Relaxed surfaces of Cd2AlZnSi2SAs5 (P1)

Miller indices refer to the conventional cell with roughly a = 7.0 Å, b = 7.0 Å, c = 6.6 Å, alpha = 90.0°, beta = 90.1°, gamma = 120.1°. A slab's termination, or an adsorbate's site, needn't be the most stable one. Unless it was free, the lattice is the bulk crystal's, which may come from another functional.

A (100) slab (2 Al, 10 As, 4 Cd, 2 S, 4 Si and 2 Zn atoms), relaxed in r2SCAN with the first 8 atoms held:
24
Lattice="6.5885 0 0 0.0021 7.0134 0 0 0 24.3498" pbc="T T F"
S 3.926 4.916 11.039
As 0.692 2.174 11.102
Cd 3.312 2.296 11.144
Cd 6.557 4.684 11.148
Al 0.013 1.142 13.201
Zn 3.271 5.885 13.205
As 0.842 5.868 13.306
As 4.164 1.149 13.356
As 0.785 2.2 7.114
As 4.118 4.747 7.205
Zn 3.079 2.623 7.689
Al 6.407 4.298 7.755
As 4.283 1.022 9.042
As 1.016 5.978 9.031
Si 0.079 1.153 9.082
Si 3.43 5.852 9.122
As 4.284 4.551 15.008
As 0.983 2.5 15.052
Si 3.395 2.374 15.178
Si 0.083 4.708 15.233
Cd 6.358 0.835 16.704
Cd 2.931 6.053 16.7
S 3.873 1.461 17.062
As 0.511 5.475 17.399

A (1-10) slab (2 Al, 10 As, 4 Cd, 2 S, 4 Si and 2 Zn atoms), relaxed in r2SCAN with the first 8 atoms held:
24
Lattice="6.5885 0 0 -0.0092 6.9755 0 0 0 24.4907" pbc="T T F"
S 3.915 5.831 10.927
Zn 3.269 1.213 11.191
Cd 6.546 5.808 11.182
As 0.84 1.293 11.257
As 4.268 2.12 13.247
Si 0.067 2.255 13.234
Cd 3.3 4.592 13.238
As 0.681 4.495 13.322
As 0.583 1.205 7.022
As 4.303 5.632 7.158
Cd 3.105 0.954 7.589
Si 6.458 6.17 7.773
As 1.033 4.579 8.957
Si 3.444 4.712 9.142
Al 0.013 2.308 9.188
As 4.18 2.523 9.338
As 0.973 1.047 15.067
Si 3.39 1.136 15.204
As 4.183 5.927 15.33
Al 0.051 5.718 15.426
Zn 2.852 4.455 16.739
Cd 6.431 2.726 16.81
S 3.867 2.283 16.945
As 0.726 4.972 17.623

A (010) slab (2 Al, 10 As, 4 Cd, 2 S, 4 Si and 2 Zn atoms), relaxed in r2SCAN with the first 8 atoms held:
24
Lattice="6.5885 0 0 0.0113 6.9436 0 0 0 24.8242" pbc="T T F"
Cd 6.557 2.331 11.416
Si 3.401 4.657 11.442
As 0.996 4.784 11.452
S 3.926 2.541 11.562
As 4.282 5.858 13.262
Si 0.081 5.803 13.386
As 0.842 1.055 13.521
Zn 3.271 1.151 13.485
As 4.253 2.186 6.922
As 0.789 4.535 7.303
Si 6.263 2.611 7.829
Zn 3.105 4.083 7.838
Cd 3.336 1.129 9.128
As 0.705 1.095 9.225
Al 6.596 5.692 9.306
As 4.151 5.58 9.469
As 0.657 4.587 15.316
Cd 3.27 4.647 15.372
Al 0.099 2.21 15.533
As 4.21 2.193 15.584
Si 3.013 0.894 17.002
Cd 6.357 6.246 17.08
As 0.964 1.506 17.749
S 3.844 6.037 17.67

A (1-20) slab (3 Al, 15 As, 6 Cd, 3 S, 6 Si and 3 Zn atoms), relaxed in r2SCAN with the first 12 atoms held:
36
Lattice="6.5885 0 0 0.0205 12.023 0 0 0 22.7953" pbc="T T F"
As 4.291 8.102 10.697
As 4.175 3.763 10.789
Al 0.024 3.918 10.783
Si 0.09 7.992 10.776
Cd 6.578 11.982 10.829
S 3.926 0.067 11.061
As 0.703 6.012 11.826
Cd 3.323 5.97 11.948
Si 3.401 1.955 12.026
As 0.862 9.818 12.002
Zn 3.291 9.92 12.019
As 0.996 2.059 12.099
As 4.149 2.121 6.9
As 4.026 9.737 7.048
S 3.785 6.101 7.51
Si 6.172 1.964 7.791
Cd 6.249 5.924 7.873
Al 6.227 10.024 7.86
As 0.76 0.052 8.238
Cd 3.466 12.019 8.343
As 0.88 3.747 8.456
Zn 3.378 3.826 8.48
Si 3.437 7.999 8.495
As 0.983 8.096 8.564
As 4.27 2.066 14.202
As 4.24 9.728 14.305
Si 0.121 1.951 14.361
Cd 0.119 5.842 14.429
Al 0.139 9.892 14.361
S 3.963 6.056 14.568
Si 2.974 7.927 14.89
Zn 2.863 3.939 14.954
Cd 2.991 11.924 15.024
As 0.49 11.995 15.569
As 0.675 3.7 15.8
As 0.938 8.018 15.765
